Relaxed structures from a DFT study of an O vacancy near the interface of amorphous HfO2 on amorphous In3GaZn2O8

They can include metastable forms and reference structures, such as a clean host or a free molecule. Learned potentials proposed many of the starting structures, and made any amorphous part.

A periodic cell (Ga10Hf40In30O159Zn20, charge +1, net moment 1 μB), relaxed in r2SCAN:
259
Lattice="11 0 0 0 11 0 0 0 26.6804" pbc="T T T"
O 7.912 0.929 -0.001
O 4.326 5.701 0.335
In 1.72 9.225 0.274
O 5.062 10.979 0.53
Ga 0.836 4.04 0.75
O 3.462 8.219 0.75
O 10.53 5.37 0.941
In 9.628 1.783 0.954
Zn 5.035 1.849 1.073
O 0.398 7.759 1.152
O 6.975 5.266 1.435
Zn 6.902 7.356 1.415
O 7.426 9.602 1.484
O 8.852 7.298 1.6
In 9.603 9.337 1.842
O 0.552 2.572 1.907
O 0.69 10.163 1.949
In 1.861 0.916 2.025
In 4.866 9.46 1.957
O 1.922 4.958 2.058
In 3.659 6.45 2.121
Zn 7.223 0.392 2.216
In 8.86 5.235 2.324
O 3.545 2.133 2.417
Ga 0.72 6.4 2.404
O 9.242 0.359 2.514
O 6.377 2.218 2.537
Zn 5.905 4.069 2.455
O 9.1 3.167 2.747
O 5.396 7.562 2.781
O 3.143 10.374 2.949
O 2.114 7.253 3.31
Zn 3.01 3.741 3.353
O 4.579 4.963 3.49
O 5.823 10.658 3.533
O 10.512 5.844 3.694
In 1.562 9.177 3.692
Zn 4.306 0.84 3.781
In 10.945 3.395 3.928
Zn 7.734 2.356 3.961
O 10.269 9.02 3.996
O 0.711 1.291 4.215
O 7.875 5.584 4.222
In 10.008 0.102 4.56
In 5.81 6.523 4.647
In 9.27 7.289 4.778
O 1.842 3.757 4.931
O 8.06 0.667 4.98
O 7.332 8.055 4.959
In 6.687 9.936 5.314
O 3.581 1.4 5.431
O 9.801 3.641 5.636
O 7.039 3.05 5.672
O 3.925 6.835 5.714
O 1.928 9.032 5.705
Ga 8.074 4.599 5.828
In 1.622 1.653 6.113
In 2.618 5.264 6.22
O 4.79 9.697 6.321
O 6.322 5.454 6.363
O 10.795 0.182 6.536
Ga 3.472 8.396 6.538
Ga 4.223 0.392 6.844
Zn 5.477 3.558 6.862
In 7.618 1.423 6.987
Zn 1.044 9.778 7.151
O 7.523 10.338 7.205
O 8.86 5.401 7.343
O 5.539 1.532 7.415
O 0.995 5.648 7.399
O 3.789 4.181 7.497
O 2.629 0.224 7.728
In 10.577 4.071 7.657
Ga 9.078 7.152 7.831
O 0.904 2.41 7.935
O 9.07 2.393 8.072
Zn 6.326 6.081 8.147
O 2.858 8.176 8.278
In 10.308 0.662 8.558
O 7.49 7.604 8.675
O 6.327 4.091 8.786
Zn 1.459 6.803 8.942
O 0.57 9.916 8.985
O 10.375 7.164 9.13
In 7.028 9.732 9.102
Zn 5.407 1.353 9.424
Zn 2.067 2.064 9.434
In 4.304 4.482 9.549
In 2.742 9.886 9.567
O 4.954 10.423 9.601
O 7.285 1.201 9.676
In 8.012 3.392 9.749
O 9.07 10.084 9.713
O 10.037 4.329 9.761
O 5.259 6.456 9.798
O 3.969 2.471 9.888
O 2.632 5.668 10.189
Ga 10.518 8.852 10.232
O 10.43 1.288 10.509
O 2.322 0.538 10.742
Ga 9.794 5.969 10.733
O 1.272 7.969 10.71
In 6.982 7.083 10.996
O 7.996 5.297 11.143
In 3.731 7.207 11.095
O 6.638 9.114 11.146
O 1.623 3.013 11.201
In 8.542 0.606 11.252
O 9.168 7.696 11.271
In 10.579 3.095 11.634
O 3.528 9.18 11.567
Ga 5.154 10.15 11.595
Zn 0.758 0.428 11.838
O 8.471 2.735 11.751
In 3.574 1.964 11.955
O 4.036 4.118 12.075
In 2.007 4.843 12.093
O 10.804 9.73 12.062
O 5.439 0.921 12.225
O 10.841 5.285 12.153
O 5.374 6.794 12.521
In 1.32 8.364 12.782
Zn 8.023 4.265 12.891
O 8.056 10.713 13.024
O 10.79 1.53 13.149
In 9.118 8.816 13.074
O 2.589 6.625 13.162
Ga 4.96 5.138 13.263
O 2.593 1.02 13.563
O 5.193 9.872 13.654
O 6.373 4.121 13.782
O 1.192 3.954 13.935
O 10.684 7.531 13.863
O 7.712 7.69 14.022
Zn 5.861 8.064 13.986
Hf 6.356 0.44 14.227
Zn 3.361 10.394 14.342
O 9.185 4.604 14.396
Hf 10.949 5.616 14.378
Zn 9.773 0.728 14.691
Hf 1.165 2.058 14.69
O 2.229 8.788 14.665
O 4.298 5.32 14.999
O 5.186 1.943 15.08
O 8.071 0.438 15.398
Hf 3.126 7.017 15.355
O 0.479 10.964 15.377
Zn 8.266 6.737 15.556
O 10.415 2.442 15.664
O 4.891 7.999 15.666
Hf 5.805 3.91 15.764
O 1.466 5.941 15.82
O 2.447 2.401 16.221
O 5.839 10.773 16.17
O 9.978 5.969 16.251
O 3.102 10.735 16.292
O 7.468 2.81 16.366
Hf 9.234 3.882 16.427
O 6.945 5.459 16.374
Hf 1.349 9.753 16.672
Hf 4.331 1.222 16.847
O 7.634 7.959 17.037
Hf 5.804 8.949 17.208
Hf 7.782 0.928 17.326
O 4.654 3.413 17.341
O 2.501 7.841 17.283
O 10.796 8.299 17.373
O 0.126 4.125 17.588
Hf 0.637 6.426 17.659
O 9.476 10.691 17.661
Hf 2.005 3.323 17.917
O 8.612 4.654 18.217
O 5.934 1.28 18.313
O 9.225 2.086 18.253
Hf 7.063 6.028 18.348
Hf 9.036 8.814 18.334
O 5.298 7.392 18.421
O 4.484 9.908 18.533
O 7.219 10.036 18.524
O 1.283 10.677 18.475
O 3.351 1.886 18.676
O 2.178 5.191 18.713
O 0.877 2.141 19.123
Hf 10.473 0.567 19.237
Hf 5.232 3.002 19.442
Hf 10.04 3.681 19.433
O 5.973 4.82 19.352
Hf 3.592 8.149 19.367
O 10.668 5.874 19.505
O 8.333 7.194 19.49
O 1.475 7.718 19.738
O 10.005 9.485 19.999
Hf 5.9 10.702 20.048
Hf 2.495 0.665 20.088
O 6.816 2.425 20.509
Hf 1.517 5.777 20.642
O 4.508 1.03 20.733
O 9.813 1.943 20.713
O 8.706 4.497 20.74
O 3.616 6.581 20.659
O 2.71 9.7 20.738
O 5.082 9.037 20.917
O 0.629 0.181 21.009
O 0.482 3.988 21.038
O 4.273 3.679 21.136
Hf 9.284 6.344 21.14
Hf 0.695 9.069 21.196
O 7.328 10.652 21.404
O 2.292 1.914 21.721
O 0.093 6.971 21.887
Hf 7.489 3.461 21.999
Hf 0.31 2.137 22.084
O 8.017 7.599 22.103
Hf 4.392 5.478 22.207
O 6.406 5.179 22.395
O 2.255 5.623 22.536
Hf 3.9 9.116 22.593
Hf 4.142 2.131 22.652
Hf 8.196 9.512 22.68
O 1.954 8.548 22.828
O 10.211 9.388 22.805
O 4.186 0.013 23.127
O 8.855 5.352 23.097
O 6.185 2.337 23.264
O 8.891 2.588 23.29
O 4.793 7.348 23.284
O 4.029 4.035 23.62
O 0.595 0.652 23.736
O 0.435 3.231 23.822
Hf 7.258 6.561 23.811
Hf 1.345 6.846 23.826
O 7.269 8.621 24.285
O 8.607 10.896 24.283
Hf 9.723 4.179 24.548
O 3.211 1.819 24.573
Hf 7.511 1.685 24.692
Hf 10.505 10.224 24.7
O 6.128 0.162 24.939
O 10.928 5.886 24.916
O 3.732 9.174 24.875
O 5.752 5.769 25.011
O 2.795 6.276 25.058
Hf 4.12 0.094 25.271
Hf 1.171 1.869 25.275
O 0.581 8.475 25.256
O 8.048 3.479 25.512
O 8.4 6.243 25.517
Hf 3.859 4.279 25.59
Hf 4.473 7.351 25.594
Hf 7.282 9.855 26.082
O 10.844 0.536 26.218
O 10.597 3.098 26.204
O 9.29 9.118 26.235
O 5.298 3.112 26.347
O 2.17 3.486 26.292
Zn 6.757 4.658 26.305
Hf 10.033 7.095 26.357
O 2.379 0.28 26.532
O 6.021 8.268 26.578

A periodic cell (Ga10Hf40In30O159Zn20), relaxed in r2SCAN:
259
Lattice="11 0 0 0 11 0 0 0 26.6804" pbc="T T T"
O 7.906 0.949 -0.001
O 4.316 5.714 0.332
In 1.705 9.239 0.29
O 5.037 10.993 0.542
O 3.456 8.237 0.743
Ga 0.822 4.059 0.752
In 9.618 1.808 0.968
O 10.512 5.381 0.953
Zn 5.039 1.867 1.078
O 0.392 7.766 1.154
Zn 6.892 7.389 1.438
O 6.981 5.29 1.453
O 7.427 9.617 1.483
O 8.844 7.318 1.554
O 0.545 2.588 1.909
In 9.602 9.327 1.882
In 4.839 9.477 1.974
O 0.693 10.167 1.964
In 1.84 0.925 2.057
O 1.915 4.973 2.06
In 3.655 6.456 2.124
Zn 7.225 0.396 2.241
O 3.534 2.142 2.41
In 8.856 5.303 2.397
Ga 0.708 6.415 2.421
O 9.242 0.367 2.51
Zn 5.935 4.09 2.493
O 6.37 2.229 2.553
O 9.099 3.195 2.759
O 5.37 7.576 2.772
O 3.125 10.386 2.995
Zn 3.011 3.756 3.344
O 2.117 7.268 3.306
O 4.576 4.973 3.493
O 5.813 10.674 3.532
O 10.512 5.869 3.718
In 1.564 9.175 3.748
Zn 4.319 0.875 3.772
In 10.941 3.453 3.937
Zn 7.745 2.379 3.974
O 10.305 9.048 4.016
O 0.708 1.32 4.224
O 7.855 5.552 4.261
In 10.009 0.124 4.556
In 5.848 6.536 4.65
O 7.346 8.077 4.804
O 1.851 3.763 4.929
O 8.059 0.664 4.972
In 9.36 7.366 5.05
In 6.696 9.911 5.296
O 3.588 1.409 5.427
O 7.059 3.031 5.695
O 9.819 3.684 5.663
O 3.943 6.818 5.748
O 1.936 8.914 5.777
Ga 8.075 4.602 5.875
In 1.633 1.677 6.116
In 2.635 5.249 6.234
O 4.794 9.671 6.322
O 6.303 5.429 6.362
O 10.799 0.184 6.539
Ga 3.509 8.354 6.622
Ga 4.235 0.374 6.818
Zn 5.476 3.538 6.841
In 7.62 1.401 6.995
Zn 0.99 9.753 7.115
O 7.522 10.319 7.19
O 5.538 1.505 7.411
O 0.996 5.617 7.403
O 3.776 4.113 7.492
O 8.73 5.259 7.54
O 2.623 0.186 7.67
In 10.558 4.049 7.686
Ga 9.153 7.106 7.697
O 0.916 2.402 7.945
O 9.095 2.338 8.078
Zn 6.533 5.987 8.156
O 3 8.119 8.432
In 10.331 0.636 8.579
O 7.58 7.59 8.666
O 6.337 3.993 8.787
Zn 1.39 6.742 8.957
O 0.597 9.858 8.977
O 10.36 7.102 9.132
In 7.071 9.681 9.084
Zn 5.429 1.345 9.422
Zn 2.044 2.146 9.474
In 4.353 4.438 9.529
In 2.744 9.999 9.515
O 4.944 10.417 9.589
O 7.301 1.163 9.674
In 8.054 3.374 9.743
O 5.355 6.382 9.724
O 9.102 10.07 9.717
O 10.084 4.276 9.803
O 3.974 2.444 9.898
O 2.679 5.642 10.143
Ga 10.517 8.799 10.231
O 10.449 1.287 10.524
In 3.766 7.346 10.642
Ga 9.809 5.957 10.714
O 1.239 7.852 10.733
O 2.301 0.576 10.751
In 6.998 7.068 11.006
O 8.012 5.281 11.126
O 6.603 9.09 11.109
O 1.633 3.044 11.221
In 8.558 0.597 11.253
O 9.166 7.686 11.28
O 3.488 9.164 11.526
Ga 5.132 10.14 11.579
In 10.596 3.098 11.686
O 8.48 2.722 11.763
Zn 0.748 0.405 11.852
In 3.574 1.976 11.972
O 10.827 9.699 12.047
O 4.035 4.112 12.075
In 2.033 4.895 12.06
O 5.433 0.911 12.214
O 10.856 5.299 12.153
O 5.246 6.833 12.428
In 1.344 8.34 12.779
Zn 8.073 4.282 12.891
O 8.039 10.68 13.006
In 9.12 8.8 13.078
O 10.783 1.502 13.166
Ga 4.969 5.177 13.21
O 2.274 6.506 13.415
O 2.598 1.012 13.571
O 5.173 9.862 13.628
O 6.398 4.184 13.743
O 1.184 3.912 13.917
O 10.664 7.577 13.913
Zn 5.806 8.034 13.935
O 7.665 7.649 13.96
Hf 6.353 0.423 14.205
O 9.256 4.629 14.378
Hf 0.051 5.657 14.373
Zn 3.361 10.386 14.357
Zn 9.779 0.717 14.721
Hf 1.169 2.055 14.69
O 2.244 8.787 14.681
O 5.208 1.956 15.045
O 4.322 5.334 14.965
O 8.063 0.423 15.386
Hf 3.102 6.982 15.374
O 0.477 10.95 15.384
Zn 8.289 6.745 15.509
O 4.877 7.994 15.647
O 10.419 2.428 15.687
Hf 5.828 3.924 15.719
O 1.502 5.855 15.928
O 5.817 10.775 16.146
O 2.458 2.425 16.216
O 10.006 5.993 16.244
O 7.496 2.819 16.331
O 6.971 5.464 16.346
O 3.096 10.763 16.303
Hf 9.257 3.91 16.396
Hf 1.357 9.752 16.673
Hf 4.336 1.256 16.821
O 7.634 7.966 17.007
Hf 5.793 8.946 17.18
Hf 7.782 0.943 17.313
O 4.697 3.42 17.31
O 2.492 7.849 17.302
O 10.791 8.312 17.38
O 0.099 4.119 17.606
Hf 0.621 6.441 17.689
O 9.472 10.7 17.652
Hf 1.977 3.334 17.911
O 8.608 4.654 18.199
O 5.932 1.289 18.296
O 9.201 2.075 18.283
Hf 7.068 6.03 18.322
Hf 9.022 8.824 18.32
O 5.294 7.392 18.402
O 4.483 9.898 18.525
O 7.21 10.041 18.503
O 1.277 10.681 18.478
O 3.35 1.916 18.666
O 2.168 5.177 18.742
O 0.868 2.139 19.122
Hf 10.462 0.565 19.242
O 5.97 4.833 19.335
Hf 5.232 3.015 19.427
Hf 10.017 3.678 19.436
Hf 3.587 8.148 19.357
O 10.654 5.873 19.516
O 8.327 7.199 19.473
O 1.462 7.714 19.739
O 9.995 9.491 19.993
Hf 5.89 10.7 20.031
Hf 2.49 0.676 20.073
O 6.807 2.437 20.504
O 4.501 1.03 20.718
O 9.807 1.942 20.726
O 8.683 4.507 20.73
Hf 1.505 5.776 20.654
O 3.609 6.586 20.66
O 2.705 9.704 20.727
O 5.078 9.04 20.913
O 0.628 0.183 21.009
O 0.464 3.991 21.044
O 4.278 3.686 21.133
Hf 9.272 6.351 21.138
Hf 0.69 9.075 21.193
O 7.322 10.653 21.387
O 2.288 1.922 21.711
O 0.08 6.978 21.891
Hf 7.478 3.468 22.001
Hf 0.307 2.141 22.089
O 8.01 7.612 22.095
Hf 4.384 5.486 22.209
O 6.398 5.187 22.396
O 2.247 5.63 22.543
Hf 4.136 2.136 22.648
Hf 3.897 9.124 22.588
Hf 8.192 9.525 22.675
O 1.95 8.555 22.82
O 10.207 9.401 22.804
O 4.181 0.022 23.123
O 8.848 5.361 23.085
O 6.175 2.34 23.26
O 8.877 2.601 23.294
O 4.793 7.355 23.278
O 4.022 4.041 23.618
O 0.592 0.662 23.739
O 0.423 3.239 23.823
Hf 7.248 6.574 23.808
Hf 1.337 6.859 23.835
O 7.265 8.634 24.276
O 8.598 10.911 24.278
O 3.204 1.827 24.571
Hf 9.71 4.196 24.551
Hf 7.5 1.698 24.7
Hf 10.496 10.234 24.707
O 10.925 5.893 24.92
O 3.734 9.183 24.864
O 6.118 0.173 24.951
O 5.748 5.78 25.014
O 2.792 6.29 25.053
Hf 4.109 0.102 25.277
Hf 1.161 1.88 25.284
O 0.58 8.489 25.255
O 8.031 3.499 25.508
O 8.399 6.245 25.499
Hf 3.856 4.288 25.591
Hf 4.47 7.366 25.599
Hf 7.286 9.866 26.087
O 10.831 0.551 26.219
O 10.584 3.111 26.204
O 9.287 9.131 26.224
O 5.295 3.123 26.345
O 2.158 3.506 26.289
Zn 6.758 4.685 26.326
Hf 10.02 7.105 26.365
O 2.366 0.289 26.529
O 6.024 8.28 26.569

A periodic cell (Ga10Hf40In30O159Zn20, charge +2), relaxed in r2SCAN:
259
Lattice="11 0 0 0 11 0 0 0 26.6804" pbc="T T T"
O 7.926 0.92 0.035
O 4.339 5.673 0.343
In 1.72 9.218 0.299
O 5.051 10.995 0.568
Ga 0.842 4.021 0.746
O 3.454 8.205 0.772
O 10.509 5.376 0.877
In 9.668 1.742 0.975
Zn 5.066 1.884 1.079
O 0.354 7.743 1.202
O 6.968 5.301 1.402
Zn 6.93 7.407 1.541
O 7.446 9.588 1.492
O 0.577 2.564 1.92
In 9.636 9.305 1.871
In 1.885 0.905 2.043
O 1.927 4.965 2.025
In 4.861 9.47 1.984
O 0.722 10.145 1.983
In 3.665 6.443 2.118
Zn 7.248 0.396 2.216
In 8.858 5.161 2.242
O 8.8 7.34 2.178
O 3.554 2.143 2.406
Ga 0.727 6.374 2.434
O 9.271 0.317 2.518
O 6.372 2.274 2.549
Zn 5.964 4.155 2.574
O 9.133 3.13 2.764
O 5.352 7.575 2.836
O 3.15 10.371 3.013
Zn 3.01 3.732 3.352
O 2.123 7.205 3.378
O 5.857 10.675 3.536
O 4.551 4.998 3.574
O 10.523 5.689 3.658
In 1.575 9.148 3.735
Zn 4.357 0.874 3.764
Zn 7.723 2.394 3.962
In 10.948 3.433 3.964
O 7.724 5.443 4.095
O 10.329 9.009 4.09
O 0.684 1.331 4.257
In 9.173 7.229 4.514
In 10.012 0.093 4.568
In 5.857 6.516 4.671
O 8.081 0.716 4.941
O 1.857 3.805 4.938
O 7.319 8.054 4.968
In 6.736 9.954 5.331
O 3.584 1.455 5.384
O 7.114 3.126 5.689
O 9.834 3.708 5.731
Ga 8.142 4.705 5.783
O 1.919 8.933 5.761
In 1.637 1.622 6.124
O 4.18 6.873 6.092
In 2.698 5.288 6.186
O 4.824 9.742 6.33
O 6.453 5.479 6.495
O 9.139 6.189 6.501
O 10.777 0.166 6.57
Ga 3.485 8.498 6.624
Ga 4.255 0.456 6.783
In 7.676 1.49 6.946
Zn 5.582 3.611 6.942
Zn 0.96 9.712 7.152
O 7.623 10.43 7.173
O 5.589 1.53 7.343
O 1.124 5.703 7.417
O 3.858 4.241 7.479
O 2.637 0.202 7.613
In 10.735 4.143 7.622
Zn 5.658 6.631 7.795
O 0.917 2.402 7.929
O 9.1 2.512 8.077
Ga 8.62 6.916 8.1
O 7.089 7.897 8.412
O 2.917 8.226 8.381
In 10.287 0.686 8.563
O 6.156 3.636 8.948
Zn 1.527 6.838 8.936
O 10.19 7.413 8.894
O 0.636 9.943 9.019
In 6.974 9.937 9.082
Zn 5.491 1.608 9.374
Zn 1.981 2.119 9.494
O 8.131 5.712 9.535
In 2.814 10.059 9.487
O 7.312 1.081 9.639
In 8.086 3.603 9.585
In 4.269 4.443 9.562
O 4.899 10.591 9.642
O 10.354 4.469 9.704
O 5.201 6.404 9.68
O 9.066 10.107 9.744
O 3.864 2.443 9.885
Ga 10.469 8.9 10.105
O 2.651 5.7 10.229
O 10.392 1.352 10.501
Ga 10.186 6.193 10.584
In 6.992 7.092 10.679
O 2.242 0.564 10.772
O 0.753 7.505 10.753
In 3.852 7.178 11.116
O 6.518 9.085 11.076
In 8.522 0.68 11.254
O 1.63 3.036 11.259
O 8.977 7.49 11.332
O 3.356 9.123 11.469
O 8.441 2.979 11.578
In 10.594 3.171 11.583
Ga 5.083 10.165 11.569
Zn 0.69 0.433 11.872
In 3.548 1.957 11.957
O 10.815 9.67 11.984
O 4.045 4.112 12.067
In 2.014 4.869 12.126
O 10.781 5.251 12.194
O 5.41 0.927 12.267
O 5.548 6.7 12.424
In 1.31 8.311 12.717
In 9.097 8.774 13.005
O 8.044 10.733 12.992
O 10.687 1.573 13.128
O 2.684 6.661 13.101
Zn 8.068 3.857 13.173
Ga 5 5.106 13.245
O 2.53 1.005 13.551
O 5.104 9.818 13.571
O 6.356 4.035 13.809
O 10.682 7.507 13.831
Zn 5.875 8.037 13.911
O 1.187 3.964 13.963
Hf 6.299 0.385 14.224
O 7.728 7.877 14.195
Zn 3.295 10.375 14.32
Hf 10.925 5.61 14.395
O 9.164 4.577 14.473
O 2.196 8.755 14.639
Zn 9.741 0.691 14.705
Hf 1.122 2.058 14.685
O 4.318 5.319 14.965
O 5.185 1.914 15.111
O 0.449 10.939 15.345
O 8.018 0.463 15.39
Hf 3.135 7.033 15.35
Zn 8.263 6.745 15.595
O 4.916 7.97 15.627
O 10.385 2.413 15.675
Hf 5.773 3.902 15.812
O 1.463 5.955 15.796
O 5.776 10.698 16.124
O 2.416 2.358 16.212
O 9.974 5.957 16.272
O 3.068 10.701 16.274
O 7.455 2.822 16.403
O 6.935 5.445 16.397
Hf 9.24 3.865 16.492
Hf 1.314 9.735 16.663
Hf 4.306 1.166 16.843
O 7.631 7.915 17.102
Hf 5.809 8.911 17.193
Hf 7.791 0.934 17.332
O 2.503 7.837 17.268
O 4.585 3.414 17.352
O 10.79 8.281 17.384
O 0.145 4.112 17.593
Hf 0.649 6.411 17.657
O 9.483 10.684 17.661
Hf 2.036 3.303 17.91
O 5.933 1.265 18.283
O 9.24 2.089 18.251
O 8.625 4.654 18.263
Hf 7.072 6.02 18.373
O 5.286 7.364 18.413
Hf 9.037 8.806 18.355
O 4.493 9.892 18.518
O 7.221 10.034 18.504
O 1.28 10.662 18.468
O 3.356 1.843 18.669
O 2.192 5.182 18.703
O 0.893 2.132 19.128
Hf 10.488 0.557 19.235
Hf 5.236 2.972 19.442
O 5.975 4.789 19.352
Hf 3.6 8.135 19.363
Hf 10.073 3.671 19.459
O 10.687 5.853 19.518
O 8.348 7.182 19.526
O 1.489 7.703 19.732
O 10.019 9.478 20.006
Hf 5.912 10.679 20.041
Hf 2.507 0.641 20.091
O 6.829 2.389 20.497
Hf 1.544 5.758 20.631
O 4.522 1.007 20.728
O 9.83 1.929 20.72
O 3.635 6.564 20.655
O 2.722 9.681 20.738
O 8.742 4.473 20.782
O 5.092 9.018 20.907
O 0.642 0.163 21.011
O 4.294 3.649 21.139
O 0.513 3.967 21.05
Hf 9.307 6.328 21.161
Hf 0.708 9.051 21.195
O 7.338 10.617 21.404
O 2.313 1.884 21.728
O 0.125 6.959 21.888
Hf 7.498 3.417 21.996
Hf 0.336 2.109 22.085
O 8.037 7.582 22.13
Hf 4.429 5.457 22.197
O 6.439 5.15 22.404
O 2.292 5.591 22.525
Hf 3.929 9.101 22.595
Hf 4.161 2.106 22.66
Hf 8.2 9.495 22.7
O 1.978 8.546 22.833
O 10.218 9.367 22.817
O 8.887 5.347 23.137
O 4.223 10.993 23.139
O 6.205 2.3 23.272
O 8.901 2.561 23.307
O 4.801 7.328 23.282
O 4.057 4.018 23.617
O 0.61 0.616 23.748
O 0.458 3.19 23.828
Hf 7.294 6.54 23.835
Hf 1.41 6.826 23.795
O 7.271 8.6 24.307
O 8.62 10.869 24.321
Hf 9.749 4.129 24.54
O 3.221 1.792 24.576
Hf 7.514 1.672 24.726
Hf 10.519 10.2 24.708
O 10.979 5.858 24.86
O 3.765 9.156 24.892
O 6.149 0.135 24.978
O 5.785 5.766 25.018
O 2.83 6.254 25.061
Hf 4.143 0.077 25.292
Hf 1.196 1.832 25.288
O 0.611 8.44 25.267
O 8.066 3.479 25.521
Hf 3.863 4.263 25.584
O 8.452 6.293 25.563
Hf 4.507 7.336 25.609
Hf 7.31 9.816 26.105
O 10.863 0.495 26.235
O 10.614 3.066 26.213
O 5.319 3.076 26.292
O 2.178 3.468 26.287
Zn 6.734 4.619 26.314
Hf 10.15 7.054 26.269
O 9.316 9.05 26.285
O 2.389 0.26 26.543
O 6.039 8.241 26.632
